Relaxed structures: Fd-3m ZrMo2(100) on P-43m Cu3VS4(100)

2 cells of ZrMo2(100) on 2 of Cu3VS4(100), with [010] along [011]; the film is strained by −0.4% and −0.4% in the plane and +0.3% along its normal. The learned potential PET-MAD placed the film on the substrate, for up to three pairs of terminations. DFT then relaxed up to 6 Å on each side of the interface, with the rest of the substrate held and the rest of the film rigid, and the same atoms of each slab alone.

The interface (30 Cu, 28 Mo, 40 S, 10 V and 14 Zr atoms), relaxed in r2SCAN+rVV10:
122
Lattice="5.3421 5.3421 0 -5.3421 5.3421 0 0 0 51.84" pbc="T T F"
Cu 2.665 2.666 6.797
S -1.421 3.92 7.932
S 1.411 6.751 7.934
S 1.368 1.368 7.96
S -1.375 9.304 7.96
Cu -0.009 2.705 9.225
Cu -2.638 5.33 9.225
Cu 2.629 5.346 9.227
Cu 0.004 7.966 9.228
V 2.668 8.008 9.173
V -2.674 8.008 9.278
S 1.396 3.938 10.521
S -1.406 6.737 10.523
S 3.941 6.736 10.482
S 1.395 9.279 10.482
Cu -2.669 2.671 11.886
Cu 2.669 2.674 11.922
S 1.397 1.397 13.302
S -1.397 3.945 13.302
S 3.945 3.945 13.302
S 1.397 6.739 13.302
V -2.671 2.671 14.576
Cu 0 2.671 14.576
V 2.671 2.671 14.576
Cu -2.671 5.342 14.576
Cu 2.671 5.342 14.576
Cu 0 8.013 14.576
S -1.397 1.397 15.851
S -3.945 3.945 15.851
S 1.397 3.945 15.851
S -1.397 6.739 15.851
Cu -2.671 2.671 17.247
Cu 2.671 2.671 17.247
S 1.397 1.397 18.644
S -1.397 3.945 18.644
S 3.945 3.945 18.644
S 1.397 6.739 18.644
V -2.671 2.671 19.919
Cu 0 2.671 19.919
V 2.671 2.671 19.919
Cu -2.671 5.342 19.919
Cu 2.671 5.342 19.919
Cu 0 8.013 19.919
S -1.397 1.397 21.193
S -3.945 3.945 21.193
S 1.397 3.945 21.193
S -1.397 6.739 21.193
Cu -2.671 2.671 22.59
Cu 2.671 2.671 22.59
S 1.397 1.397 23.986
S -1.397 3.945 23.986
S 3.945 3.945 23.986
S 1.397 6.739 23.986
V -2.671 2.671 25.261
Cu 0 2.671 25.261
V 2.671 2.671 25.261
Cu -2.671 5.342 25.261
Cu 2.671 5.342 25.261
Cu 0 8.013 25.261
S -1.397 1.397 26.535
S -3.945 3.945 26.535
S 1.397 3.945 26.535
S -1.397 6.739 26.535
Cu -2.712 7.963 27.937
Cu 2.667 8.012 27.905
S 1.334 6.686 29.239
S 3.902 3.955 29.257
S 1.296 1.481 29.36
S -1.528 4.043 29.429
Cu -3.331 5.043 30.479
Cu 2.541 5.258 30.465
V 2.67 7.873 30.52
Cu 0.135 8.295 30.454
Cu -0.004 2.835 30.604
V -2.611 8.027 30.676
S 3.95 6.624 31.798
S -1.04 6.893 31.883
S 1.438 3.737 32.327
Cu 1.51 8.808 32.366
S -3.892 5.624 32.688
Zr 4.145 4.319 32.913
Zr -1.183 4.526 32.959
Mo -2.59 7.317 33.797
Mo 0.07 1.941 33.854
Mo 2.769 7.169 33.881
Mo 0.232 7.176 33.989
Zr 1.502 4.558 34.866
Zr -3.858 4.518 34.974
Mo -1.194 3.198 35.771
Mo 4.147 5.844 35.795
Mo -1.196 5.875 35.799
Mo -1.188 8.514 35.778
Zr 1.47 1.877 36.709
Zr 1.497 7.201 36.764
Mo -2.495 4.541 37.712
Mo 0.159 4.529 37.703
Mo 2.814 4.531 37.695
Mo 0.138 9.885 37.723
Zr -1.187 1.869 38.657
Zr -1.187 7.211 38.657
Mo 1.484 3.204 39.608
Mo -3.859 5.874 39.608
Mo 1.483 5.874 39.608
Mo 1.484 8.546 39.608
Zr -1.185 4.541 40.559
Zr 4.157 4.541 40.559
Mo 0.15 1.868 41.522
Mo -2.518 7.21 41.52
Mo 0.15 7.21 41.522
Mo 2.824 7.21 41.52
Zr -3.853 4.54 42.418
Zr 1.489 4.54 42.418
Mo -1.183 3.204 43.413
Mo -1.187 5.871 43.416
Mo 4.155 5.871 43.416
Mo -1.183 8.546 43.413
Zr 1.49 1.871 44.294
Zr 1.49 7.213 44.294
Mo -2.686 4.543 45.139
Mo 0.326 4.542 45.114
Mo 2.656 4.543 45.139
Mo 0.326 9.884 45.114

The slab of P-43m Cu3VS4(100) alone (30 Cu, 40 S and 10 V atoms), relaxed in r2SCAN+rVV10:
80
Lattice="5.3421 5.3421 0 -5.3421 5.3421 0 0 0 38.4" pbc="T T F"
Cu 2.665 2.666 6.648
S 1.368 1.368 7.811
S -1.421 3.92 7.783
S 1.411 6.751 7.785
S -1.375 9.304 7.811
V 2.668 8.008 9.024
Cu -0.009 2.705 9.076
Cu -2.638 5.33 9.076
Cu 2.629 5.346 9.078
V -2.674 8.008 9.129
Cu 0.004 7.966 9.079
S 3.941 6.736 10.333
S 1.395 9.279 10.333
S 1.396 3.938 10.372
S -1.406 6.737 10.374
Cu -2.669 2.671 11.737
Cu 2.669 2.674 11.773
S 1.397 1.397 13.153
S -1.397 3.945 13.153
S 3.945 3.945 13.153
S 1.397 6.739 13.153
V -2.671 2.671 14.427
Cu 0 2.671 14.427
V 2.671 2.671 14.427
Cu -2.671 5.342 14.427
Cu 2.671 5.342 14.427
Cu 0 8.013 14.427
S -1.397 1.397 15.702
S -3.945 3.945 15.702
S 1.397 3.945 15.702
S -1.397 6.739 15.702
Cu -2.671 2.671 17.098
Cu 2.671 2.671 17.098
S 1.397 1.397 18.495
S -1.397 3.945 18.495
S 3.945 3.945 18.495
S 1.397 6.739 18.495
V -2.671 2.671 19.77
Cu 0 2.671 19.77
V 2.671 2.671 19.77
Cu -2.671 5.342 19.77
Cu 2.671 5.342 19.77
Cu 0 8.013 19.77
S -1.397 1.397 21.044
S -3.945 3.945 21.044
S 1.397 3.945 21.044
S -1.397 6.739 21.044
Cu -2.671 2.671 22.441
Cu 2.671 2.671 22.441
S 1.397 1.397 23.837
S -1.397 3.945 23.837
S 3.945 3.945 23.837
S 1.397 6.739 23.837
V -2.671 2.671 25.112
Cu 0 2.671 25.112
V 2.671 2.671 25.112
Cu -2.671 5.342 25.112
Cu 2.671 5.342 25.112
Cu 0 8.013 25.112
S -1.397 1.397 26.386
S -3.945 3.945 26.386
S 1.397 3.945 26.386
S -1.397 6.739 26.386
Cu -2.67 2.672 27.763
Cu 2.672 2.672 27.786
S 1.403 1.402 29.18
S -1.392 3.949 29.164
S 3.942 3.943 29.178
S 1.395 6.738 29.165
Cu -0.002 2.627 30.469
V -2.67 2.673 30.494
V 2.672 2.673 30.473
Cu -2.712 5.34 30.468
Cu 2.716 5.347 30.467
Cu 0.005 8.06 30.468
Cu 0 5.345 30.58
S -1.431 1.432 31.747
S -3.909 3.913 31.746
S 1.41 3.934 31.756
S -1.408 6.754 31.757

The strained slab of Fd-3m ZrMo2(100) alone (28 Mo and 14 Zr atoms), relaxed in r2SCAN+rVV10:
42
Lattice="5.3421 5.3421 0 -5.3421 5.3421 0 0 0 25.6" pbc="T T F"
Zr 4.165 4.454 6.794
Zr -1.177 4.754 6.822
Mo 0.094 1.893 7.543
Mo 2.906 7.237 7.547
Mo -2.67 7.295 7.63
Mo 0.306 7.294 7.642
Zr -3.841 4.583 8.51
Zr 1.492 4.578 8.51
Mo -1.176 3.267 9.449
Mo -1.174 5.923 9.403
Mo 4.166 5.891 9.449
Mo -1.175 8.558 9.39
Zr 1.475 1.904 10.359
Zr 1.517 7.246 10.36
Mo -2.509 4.572 11.335
Mo 0.16 4.571 11.335
Mo 2.843 4.572 11.332
Mo 0.15 9.915 11.333
Zr -1.174 1.9 12.276
Zr -1.174 7.242 12.276
Mo 1.498 3.235 13.227
Mo -3.845 5.906 13.227
Mo 1.497 5.906 13.227
Mo 1.498 8.577 13.227
Zr -1.171 4.572 14.178
Zr 4.171 4.572 14.178
Mo 0.164 1.899 15.142
Mo -2.504 7.242 15.14
Mo 0.164 7.242 15.142
Mo 2.838 7.242 15.14
Zr -3.84 4.571 16.038
Zr 1.503 4.571 16.038
Mo -1.169 3.236 17.033
Mo -1.173 5.903 17.035
Mo 4.169 5.903 17.035
Mo -1.169 8.578 17.033
Zr 1.503 1.903 17.914
Zr 1.503 7.245 17.914
Mo 0.34 4.573 18.734
Mo 0.34 9.915 18.734
Mo -2.672 4.574 18.758
Mo 2.67 4.574 18.758

The interface (30 Cu, 28 Mo, 40 S, 10 V and 14 Zr atoms), relaxed in r2SCAN+rVV10:
122
Lattice="5.3421 5.3421 0 -5.3421 5.3421 0 0 0 51.84" pbc="T T F"
Cu 2.665 2.666 6.621
S 1.368 1.368 7.784
S -1.421 3.92 7.756
S 1.411 6.751 7.758
S -1.375 9.304 7.784
Cu -0.009 2.705 9.049
Cu -2.638 5.33 9.049
V 2.668 8.008 8.997
Cu 2.629 5.346 9.051
V -2.674 8.008 9.101
Cu 0.004 7.966 9.051
S 1.396 3.938 10.345
S -1.406 6.737 10.347
S 3.941 6.736 10.305
S 1.395 9.279 10.306
Cu -2.669 2.671 11.709
Cu 2.669 2.674 11.745
S 1.397 1.397 13.126
S -1.397 3.945 13.126
S 3.945 3.945 13.126
S 1.397 6.739 13.126
V -2.671 2.671 14.4
Cu 0 2.671 14.4
V 2.671 2.671 14.4
Cu -2.671 5.342 14.4
Cu 2.671 5.342 14.4
Cu 0 8.013 14.4
S -1.397 1.397 15.674
S -3.945 3.945 15.674
S 1.397 3.945 15.674
S -1.397 6.739 15.674
Cu -2.671 2.671 17.071
Cu 2.671 2.671 17.071
S 1.397 1.397 18.468
S -1.397 3.945 18.468
S 3.945 3.945 18.468
S 1.397 6.739 18.468
V -2.671 2.671 19.742
Cu 0 2.671 19.742
V 2.671 2.671 19.742
Cu -2.671 5.342 19.742
Cu 2.671 5.342 19.742
Cu 0 8.013 19.742
S -1.397 1.397 21.016
S -3.945 3.945 21.016
S 1.397 3.945 21.016
S -1.397 6.739 21.016
Cu -2.671 2.671 22.413
Cu 2.671 2.671 22.413
S 1.397 1.397 23.81
S -1.397 3.945 23.81
S 3.945 3.945 23.81
S 1.397 6.739 23.81
V -2.671 2.671 25.084
Cu 0 2.671 25.084
V 2.671 2.671 25.084
Cu -2.671 5.342 25.084
Cu 2.671 5.342 25.084
Cu 0 8.013 25.084
S -1.397 1.397 26.359
S -3.945 3.945 26.359
S 1.397 3.945 26.359
S -1.397 6.739 26.359
Cu 2.686 2.686 27.749
Cu 2.659 8.004 27.761
S 1.369 1.428 29.069
S -1.409 3.927 29.11
S 1.419 6.716 29.126
S -1.368 9.228 29.147
Cu -2.695 5.361 30.203
Cu -0.045 2.618 30.29
Cu 2.705 5.332 30.304
Cu -0.057 7.828 30.364
V 2.621 2.695 30.476
V 2.663 8.011 30.51
S 1.148 9.507 31.402
S 1.202 4.095 31.499
S -1.501 6.623 31.729
S 4.022 6.647 31.702
Cu 1.214 7.743 32.877
Mo -2.711 4.938 33.226
Mo -0.165 5.115 33.226
Mo 2.619 5.057 33.245
Mo -0.179 10.39 33.237
Zr -1.44 2.438 34.103
Zr -1.499 7.768 34.116
Mo 1.201 3.756 35.088
Mo -4.13 6.415 35.065
Mo 1.221 6.435 35.118
Mo 1.203 9.103 35.147
Zr -1.472 5.11 36.019
Zr 3.87 5.11 36.022
Mo -0.136 2.425 36.977
Mo -2.803 7.764 36.98
Mo -0.153 7.769 36.993
Mo 2.56 7.766 37.002
Zr -4.14 5.105 37.956
Zr 1.201 5.096 37.95
Mo -1.468 3.76 38.901
Mo -1.467 6.432 38.902
Mo 3.875 6.432 38.902
Mo -1.468 9.102 38.901
Zr 1.204 2.426 39.852
Zr 1.204 7.769 39.852
Mo -2.794 5.095 40.806
Mo -0.135 5.095 40.804
Mo 2.548 5.095 40.806
Mo -0.135 10.437 40.804
Zr -1.464 2.425 41.744
Zr -1.464 7.767 41.744
Mo 1.209 3.76 42.678
Mo -4.131 6.432 42.671
Mo 1.211 6.432 42.671
Mo 1.209 9.102 42.678
Zr -1.459 5.098 43.609
Zr 3.884 5.098 43.609
Mo -0.205 2.424 44.505
Mo -2.703 7.776 44.506
Mo -0.205 7.766 44.505
Mo 2.64 7.776 44.506
Zr -4.133 5.121 45.273
Zr 1.209 5.121 45.273

The strained slab of Fd-3m ZrMo2(100) alone (28 Mo and 14 Zr atoms), relaxed in r2SCAN+rVV10:
42
Lattice="5.3421 5.3421 0 -5.3421 5.3421 0 0 0 25.6" pbc="T T F"
Mo 2.751 5.112 6.807
Mo 4.961 5.111 6.806
Mo -2.808 5.11 6.963
Mo -0.167 5.112 6.968
Zr -1.484 2.435 7.648
Zr -1.485 7.787 7.648
Mo 1.191 3.761 8.604
Mo -4.161 6.458 8.603
Mo 1.192 6.458 8.603
Mo 1.181 9.104 8.603
Zr -1.485 5.11 9.559
Zr 3.858 5.11 9.58
Mo -0.157 2.437 10.51
Mo -2.812 7.784 10.51
Mo -0.157 7.783 10.51
Mo 2.53 7.779 10.51
Zr -4.162 5.11 11.482
Zr 1.192 5.11 11.482
Mo -1.485 3.774 12.422
Mo -1.484 6.446 12.422
Mo 3.858 6.446 12.422
Mo -1.485 9.117 12.422
Zr 1.187 2.44 13.373
Zr 1.187 7.783 13.373
Mo -2.811 5.109 14.327
Mo -0.151 5.109 14.325
Mo 2.532 5.109 14.327
Mo -0.152 10.451 14.325
Zr -1.481 2.439 15.265
Zr -1.481 7.781 15.265
Mo 1.193 3.774 16.199
Mo -4.148 6.446 16.192
Mo 1.194 6.446 16.192
Mo 1.193 9.116 16.199
Zr -1.475 5.112 17.13
Zr 3.867 5.112 17.13
Mo -0.221 2.438 18.026
Mo -2.719 7.79 18.026
Mo -0.221 7.78 18.026
Mo 2.623 7.79 18.026
Zr -4.15 5.135 18.794
Zr 1.192 5.135 18.794
